Relaxed structures from a DFT study of amorphous Co80Si20; melt-quenched, begun with parallel moments

They can include metastable forms, forms that only their symmetry keeps from distorting, and reference structures, such as a clean host or a free molecule. Many lattices were held, and may come from another functional. Learned potentials proposed many of the starting structures, and made any amorphous part.

A cell of the glass (112 Co and 28 Si atoms, net moment 126.2 μB), relaxed in PBEsol with its volume free:
140
Lattice="11.4099 0 0 0 11.4099 0 0 0 11.4099" pbc="T T T"
Si 2.95 0.759 0.029
Co 10.308 9.037 0.006
Co 9.548 5.384 0.104
Co 2.515 5.031 0.217
Co 8.568 10.611 0.168
Co 5.191 5.084 0.31
Co 3.246 7.56 0.264
Co 9.514 3.118 0.43
Co 2.778 9.798 0.6
Co 4.817 10.959 0.996
Co 6.893 0.475 1.109
Co 7.595 4.229 1.08
Co 1.884 2.855 1.212
Co 5.965 7.184 1.175
Co 11.194 1.956 1.29
Co 5.883 2.671 1.309
Si 0.279 4.647 1.294
Co 6.76 9.558 1.331
Co 10.473 7.058 1.382
Si 0.632 9.212 1.532
Co 1.4 0.242 1.58
Si 9.048 1.134 1.598
Co 1.342 6.872 1.587
Co 10.542 10.906 1.629
Co 8.034 6.415 1.818
Co 4.003 3.966 1.929
Co 3.671 1.576 1.998
Co 4.553 8.83 2.027
Co 3.765 6.367 2.066
Co 9.162 8.836 2.162
Co 9.782 4.758 2.408
Co 2.026 4.918 2.666
Co 5.921 5.171 2.653
Si 5.576 0.817 2.809
Co 2.407 8.55 2.823
Co 7.595 2.133 2.943
Co 3.392 10.74 2.949
Co 8.03 10.891 3.063
Co 7.154 8.342 3.226
Co 0.383 3.339 3.395
Co 11.014 1.02 3.488
Si 0.095 5.939 3.518
Co 5.151 7.203 3.642
Co 11.284 8.184 3.583
Si 1.856 1.017 3.697
Si 9.609 2.831 3.65
Co 2.855 2.976 3.656
Co 5.362 2.998 3.721
Co 7.857 4.507 3.655
Co 9.277 6.804 3.664
Co 5.759 10.183 3.699
Co 1.005 10.334 3.683
Si 10.156 10.366 3.785
Co 4.05 5.06 4.103
Co 2.431 6.722 4.252
Co 3.989 9.024 4.504
Co 4.131 1.101 4.593
Si 7.102 6.554 4.648
Co 6.651 0.945 4.708
Co 8.869 8.917 4.846
Si 1.744 4.503 4.92
Co 9.092 0.607 5.046
Co 10.208 4.749 5.042
Co 1.803 8.702 5.235
Co 6.043 4.566 5.334
Co 8.102 2.767 5.408
Si 7.399 10.443 5.54
Co 10.739 2.4 5.63
Co 2.605 10.931 5.567
Co 1.677 2.129 5.725
Co 3.84 3.374 5.719
Co 6.158 8.546 5.657
Si 11.062 9.133 5.717
Co 0.426 6.724 5.774
Co 4.463 6.737 5.761
Co 0.053 0.049 5.852
Co 9.144 6.858 5.973
Si 8.218 4.897 6.144
Co 5.118 10.827 6.123
Si 5.759 2.293 6.242
Co 0.495 4.203 6.683
Co 3.824 8.886 6.725
Co 2.655 5.398 6.761
Co 3.763 1.335 6.924
Co 7.464 0.892 6.98
Co 6.607 6.433 6.96
Co 9.328 10.394 7.018
Si 9.675 1.287 7.296
Si 4.817 4.784 7.283
Si 2.221 7.49 7.268
Si 8.011 8.234 7.335
Co 9.579 3.588 7.474
Co 10.553 5.852 7.513
Co 1.151 9.648 7.484
Si 1.592 0.657 7.553
Co 7.036 3.675 7.567
Co 10.256 8.212 7.552
Co 2.602 3.248 7.715
Co 7.04 10.129 7.882
Co 3.322 10.714 7.961
Co 4.425 6.937 8.141
Co 0.364 2.511 8.242
Co 5.383 0.378 8.388
Co 8.359 5.862 8.442
Co 11.088 0.08 8.571
Co 4.948 2.798 8.608
Si 5.127 9.259 8.588
Co 0.572 7.27 8.74
Co 1.174 4.913 8.791
Si 7.151 1.879 8.93
Co 6.123 5.248 9.127
Co 8.624 0.161 9.172
Co 6.76 7.764 9.222
Co 3.165 1.34 9.259
Co 2.963 8.736 9.307
Si 11.144 9.329 9.325
Co 10.307 4.706 9.404
Co 8.781 9.283 9.385
Co 3.809 4.739 9.493
Co 9.935 2.187 9.648
Co 2.539 6.563 9.729
Co 8.198 3.91 9.803
Co 9.775 7.1 9.861
Co 1.68 10.656 9.856
Si 2.161 3.219 9.971
Co 4.111 10.725 10.13
Si 4.927 6.795 10.335
Co 6.627 10.526 10.275
Co 0.845 1.354 10.557
Si 6.139 3.456 10.562
Co 5.47 1.211 10.652
Si 10.498 0.004 10.768
Co 0.206 3.614 10.802
Co 0.367 6.095 10.808
Co 7.451 6.078 10.855
Co 1.165 8.306 10.874
Co 7.889 1.754 11.001
Co 5.125 8.914 11.086
Co 3.962 2.935 11.22
Si 8.082 8.217 11.39

A cell of the glass (112 Co and 28 Si atoms, net moment 128.7 μB), relaxed in PBEsol with its volume free:
140
Lattice="11.4174 0 0 0 11.4174 0 0 0 11.4174" pbc="T T T"
Co 8.537 0.15 0.047
Co 3.928 2.356 0.038
Co 9.888 7.892 0.086
Si 2.815 9.154 0.066
Co 8.114 9.187 0.101
Co 7.6 4.102 0.189
Si 1.652 5.234 0.299
Co 10.98 5.937 0.259
Si 4.499 7.148 0.444
Si 10.983 0.81 0.507
Co 9.217 2.326 0.566
Co 1.189 10.647 0.558
Co 5.296 0.559 0.701
Co 5.012 9.526 0.733
Co 4.74 4.852 0.754
Co 1.286 7.482 1.065
Si 2.101 1.25 1.271
Co 8.663 6.221 1.279
Co 5.888 2.865 1.433
Co 2.568 3.59 1.524
Si 9.972 4.323 1.511
Co 10.979 9.302 1.453
Co 6.679 7.949 1.553
Co 6.908 10.33 1.616
Co 0.193 2.673 1.672
Co 3.399 10.78 1.674
Co 7.468 1.131 1.988
Si 6.686 5.074 2.062
Co 3 5.874 2.076
Co 9.325 10.785 2.072
Co 3.4 8.241 2.184
Co 10.605 7.085 2.308
Co 4.018 1.907 2.446
Co 0.642 5.162 2.424
Co 8.754 8.555 2.424
Co 8.135 3.306 2.58
Co 0.303 0.173 2.654
Si 9.767 1.618 2.679
Co 5.178 6.692 2.684
Co 1.515 9.549 2.702
Si 5.395 0.221 3.102
Co 4.728 4.309 3.202
Si 1.351 7.331 3.322
Co 5.036 9.464 3.297
Co 1.791 2.118 3.437
Co 7.709 6.606 3.399
Co 9.557 5.173 3.561
Co 2.733 0.051 3.683
Co 6.148 2.347 3.699
Co 10.807 9.031 3.759
Co 7.56 10.442 3.793
Co 2.54 4.239 3.857
Si 0.005 3.883 4.169
Si 6.545 8.214 4.244
Co 3.416 6.555 4.303
Co 9.952 11.07 4.321
Co 8.27 1.364 4.369
Co 11.152 1.714 4.444
Co 7.178 4.41 4.362
Si 2.93 9.087 4.431
Si 10.365 7.027 4.667
Co 4 1.78 4.811
Co 1.133 5.787 4.931
Co 5.714 6.086 4.864
Co 0.883 10.544 4.85
Co 9.182 3.311 5.026
Co 8.672 8.551 5.018
Co 6.315 0.514 5.247
Co 4.292 10.812 5.323
Si 5.003 3.761 5.512
Co 8.34 6.056 5.583
Co 0.845 8.258 5.616
Co 1.595 2.879 5.664
Co 4.659 8.277 5.654
Co 10.423 5.116 5.943
Co 2.244 0.577 6.012
Co 6.972 2.632 5.99
Co 6.554 9.697 5.998
Si 8.478 10.921 6.007
Co 3.024 4.744 6.15
Co 10.491 9.665 6.23
Si 11.146 0.634 6.337
Co 2.649 7.156 6.428
Co 10.934 2.985 6.701
Co 6.747 7.439 6.677
Co 2.773 9.47 6.745
Co 6.544 4.88 6.837
Co 8.898 1.626 6.915
Si 4.7 6.225 6.893
Co 3.337 2.406 7.018
Co 10.353 7.335 7.019
Co 5.174 1.233 7.088
Si 0.859 5.689 7.177
Co 8.604 3.915 7.287
Co 8.555 8.962 7.375
Si 4.853 10.25 7.467
Co 0.905 10.38 7.52
Co 7.046 0.007 7.728
Si 8.485 6.212 7.85
Co 1.102 1.414 8.03
Co 1.945 3.825 8.079
Co 4.626 4.101 8.131
Co 10.034 11.29 8.148
Co 3.131 0.103 8.215
Co 6.76 2.551 8.319
Co 1.183 7.737 8.267
Co 4.246 8.015 8.322
Co 10.368 5.014 8.38
Co 2.953 5.903 8.387
Co 6.516 9.2 8.478
Co 10.618 9.125 8.689
Si 6.363 6.918 8.821
Si 0.035 3.147 8.899
Co 7.033 4.781 9.212
Co 2.431 9.446 9.173
Co 8.262 1.057 9.296
Si 3.099 2.149 9.297
Si 8.487 10.118 9.385
Co 5.159 1.039 9.534
Si 10.693 6.996 9.499
Si 8.802 3.285 9.635
Co 0.968 5.444 9.606
Co 8.37 7.807 9.563
Co 0.834 11.191 9.694
Co 4.541 10.055 9.792
Co 10.441 1.428 9.887
Co 4.749 5.917 9.927
Si 5.473 3.586 10.318
Co 3.078 4.28 10.262
Co 2.635 7.137 10.326
Co 8.999 5.633 10.378
Co 6.6 10.826 10.494
Co 6.048 8.344 10.56
Co 0.659 8.671 10.554
Co 3.046 0.197 10.717
Co 1.299 2.23 10.731
Co 10.699 3.797 10.805
Co 10.36 10.306 10.811
Co 6.946 1.867 10.997
Co 6.815 6.268 11.213

A cell of the glass (112 Co and 28 Si atoms, net moment 128 μB), relaxed in PBEsol with its volume free:
140
Lattice="11.4001 0 0 0 11.4001 0 0 0 11.4001" pbc="T T T"
Co 0.925 4.295 0.023
Co 2.954 2.805 0.146
Co 8.076 0.275 0.28
Co 4.55 1.111 0.293
Co 0.51 1.885 0.296
Co 3.558 10.432 0.274
Co 11.021 6.599 0.362
Co 7.343 9.294 0.423
Co 3.535 7.827 0.627
Co 6.512 2.162 0.945
Si 5.132 4.105 1.014
Co 3.106 5.356 1.323
Co 6.069 7.486 1.284
Co 2.356 0.814 1.498
Si 10.869 8.572 1.537
Co 10.703 3.333 1.728
Co 9.247 10.155 1.737
Co 0.373 10.707 1.673
Si 9.354 5.502 1.779
Co 1.487 7.338 1.812
Co 8.66 7.677 1.753
Co 6.351 11.219 1.817
Co 9.591 1.114 1.923
Co 4.925 9.338 1.968
Co 1.784 3.204 2.058
Co 8.391 3.422 2.088
Si 0.62 5.243 2.071
Co 6.977 5.505 2.118
Co 4.103 2.448 2.229
Co 2.477 9.57 2.187
Si 0.424 1.401 2.687
Si 7.259 9.235 2.73
Co 4.068 0.033 2.764
Si 7.372 1.539 2.901
Co 3.551 7.55 2.92
Si 4.676 5.564 2.983
Co 10.731 6.883 3.117
Co 6.1 3.512 3.173
Co 0.461 9.093 3.486
Co 2.322 5.065 3.628
Co 10.084 4.663 3.692
Co 5.97 7.493 3.693
Co 10.571 11.17 3.655
Co 8.368 6.504 3.828
Co 1.678 11.095 3.841
Co 8.33 11.092 3.816
Co 2.576 1.866 3.92
Co 9.472 8.862 3.856
Co 9.655 2.207 3.958
Si 0.555 3.463 3.951
Si 1.588 7.126 4.105
Co 5.036 1.688 4.249
Co 5.965 11.024 4.186
Si 4.513 9.241 4.297
Co 4.089 3.954 4.628
Co 8.069 4.058 4.561
Co 6.138 5.381 4.714
Co 3.853 6.616 5.029
Co 2.374 9.063 4.973
Co 7.262 9.145 4.974
Co 7.445 1.589 5.091
Co 3.711 11.265 5.168
Co 0.33 1.316 5.285
Co 11.113 7.731 5.331
Co 0.454 5.473 5.354
Co 10.983 10.111 5.548
Co 1.755 3.285 5.731
Co 9.557 0.682 5.83
Co 6.038 3.253 5.754
Co 10.534 3.577 5.769
Co 9.53 5.831 5.78
Co 7.378 7.029 5.779
Si 3.672 2.158 6.046
Co 5.354 7.968 6.058
Si 2.637 5.178 6.235
Co 9.245 8.507 6.21
Si 7.423 10.997 6.204
Si 1.706 10.953 6.279
Si 8.501 3.047 6.52
Co 1.738 7.271 6.493
Co 5.651 1.113 6.677
Co 5.242 10.186 6.657
Co 7.334 4.936 6.821
Co 4.859 4.973 6.753
Co 3.086 9.268 7.263
Co 7.296 8.861 7.417
Co 0.305 9.006 7.439
Co 11.262 0.051 7.456
Co 3.451 0.423 7.514
Co 1.545 1.784 7.502
Co 10.989 6.693 7.537
Co 3.809 7.03 7.467
Co 10.427 2.202 7.635
Co 0.593 4.168 7.6
Co 7.915 1.322 7.702
Co 8.511 6.718 7.724
Co 9.127 10.607 7.666
Co 6.158 6.694 7.945
Co 9.672 4.649 8.003
Co 6.359 3.186 8.124
Co 3.693 3.07 8.201
Co 2.457 5.388 8.462
Si 5.243 8.684 8.471
Co 9.467 8.563 8.562
Co 6.646 10.898 8.58
Co 1.816 7.635 8.81
Co 1.79 10.526 8.797
Si 5.088 1.347 8.93
Si 5.044 4.953 8.962
Si 8.474 3.141 9.277
Co 7.474 5.252 9.3
Co 4.346 10.609 9.263
Co 9.456 0.918 9.422
Co 0.404 1.123 9.44
Si 1.738 3.211 9.464
Co 0.235 5.49 9.54
Co 10.925 10.232 9.465
Co 10.823 3.199 9.744
Co 4.015 6.912 9.738
Co 7.365 7.931 9.694
Si 11.253 7.886 9.716
Co 2.856 1.15 9.85
Co 9.489 6.49 9.761
Si 8.432 10.233 9.883
Si 3.085 8.971 9.999
Co 7.032 1.569 10.062
Co 5.209 3.132 10.379
Co 3.359 4.694 10.459
Co 5.278 8.74 10.775
Si 1.907 6.496 10.949
Si 5.974 10.923 10.887
Si 1.367 11.133 11.036
Co 9.696 4.642 11.124
Co 5.639 5.878 11.085
Co 9.525 8.633 11.059
Co 1.166 8.862 11.274
Co 10.346 11.342 11.347
Co 9.228 2.303 11.392
Co 7.356 4.053 11.368
Si 7.873 6.467 11.39
